Relaxed structures: Y2InGaC2O2

In Y2InGaC2O2, every Y atom was replaced by La, Er, Lu or Bi. Each began in the structure of Y2InGaC2O2, and the atoms and the lattice relaxed within its symmetry.

Y2InGaC2O2 (P3m1), relaxed in PBEsol (VASP):
{"group": "P3m1", "cell": {"a": 3.521, "c": 10.742}, "sites": [["C", "1b", "1/3", "2/3", 0.6534], ["C", "1c", "2/3", "1/3", 0.1269], ["Ga", "1a", 0, 0, 0.717], ["In", "1a", 0, 0, 0.2136], ["O", "1a", 0, 0, 0.415], ["O", "1a", 0, 0, 0.8953], ["Y", "1b", "1/3", "2/3", 0.9879], ["Y", "1c", "2/3", "1/3", 0.5103]]}

Y2InGaC2O2 (P3m1), relaxed in r2SCAN (VASP):
{"group": "P3m1", "cell": {"a": 3.541, "c": 10.823}, "sites": [["C", "1b", "1/3", "2/3", 0.6542], ["C", "1c", "2/3", "1/3", 0.1277], ["Ga", "1a", 0, 0, 0.7174], ["In", "1a", 0, 0, 0.2137], ["O", "1a", 0, 0, 0.4145], ["O", "1a", 0, 0, 0.8947], ["Y", "1b", "1/3", "2/3", 0.9873], ["Y", "1c", "2/3", "1/3", 0.5099]]}

La2InGaC2O2 (P3m1), relaxed in r2SCAN (VASP):
{"group": "P3m1", "cell": {"a": 3.758, "c": 10.897}, "sites": [["C", "1b", "1/3", "2/3", 0.6598], ["C", "1c", "2/3", "1/3", 0.1371], ["Ga", "1a", 0, 0, 0.718], ["In", "1a", 0, 0, 0.2123], ["La", "1b", "1/3", "2/3", 0.9831], ["La", "1c", "2/3", "1/3", 0.5044], ["O", "1a", 0, 0, 0.4114], ["O", "1a", 0, 0, 0.8932]]}

Lu2InGaC2O2 (P3m1), relaxed in r2SCAN (VASP):
{"group": "P3m1", "cell": {"a": 3.47, "c": 10.816}, "sites": [["C", "1b", "1/3", "2/3", 0.6509], ["C", "1c", "2/3", "1/3", 0.1241], ["Ga", "1a", 0, 0, 0.7172], ["In", "1a", 0, 0, 0.215], ["Lu", "1b", "1/3", "2/3", 0.9902], ["Lu", "1c", "2/3", "1/3", 0.5124], ["O", "1a", 0, 0, 0.415], ["O", "1a", 0, 0, 0.8947]]}

Bi2InGaC2O2 (P3m1), relaxed in r2SCAN (VASP):
{"group": "P3m1", "cell": {"a": 3.582, "c": 11.505}, "sites": [["Bi", "1b", "1/3", "2/3", 0.9909], ["Bi", "1c", "2/3", "1/3", 0.5093], ["C", "1b", "1/3", "2/3", 0.6623], ["C", "1c", "2/3", "1/3", 0.1347], ["Ga", "1a", 0, 0, 0.7193], ["In", "1a", 0, 0, 0.2165], ["O", "1a", 0, 0, 0.4018], ["O", "1a", 0, 0, 0.8846]]}

Bi2InGaC2O2 (P3m1), held on the lattice of Y2InGaC2O2, relaxed in PBEsol (VASP):
{"group": "P3m1", "cell": {"a": 3.521, "c": 10.742}, "sites": [["Bi", "1b", "1/3", "2/3", 0.9882], ["Bi", "1c", "2/3", "1/3", 0.5079], ["C", "1b", "1/3", "2/3", 0.6635], ["C", "1c", "2/3", "1/3", 0.135], ["Ga", "1a", 0, 0, 0.7166], ["In", "1a", 0, 0, 0.2147], ["O", "1a", 0, 0, 0.4057], ["O", "1a", 0, 0, 0.8879]]}

Bi2InGaC2O2 (P3m1), held on the lattice of Y2InGaC2O2, relaxed in r2SCAN (VASP):
{"group": "P3m1", "cell": {"a": 3.542, "c": 10.823}, "sites": [["Bi", "1b", "1/3", "2/3", 0.9882], ["Bi", "1c", "2/3", "1/3", 0.5077], ["C", "1b", "1/3", "2/3", 0.6633], ["C", "1c", "2/3", "1/3", 0.1353], ["Ga", "1a", 0, 0, 0.7171], ["In", "1a", 0, 0, 0.215], ["O", "1a", 0, 0, 0.4052], ["O", "1a", 0, 0, 0.8875]]}
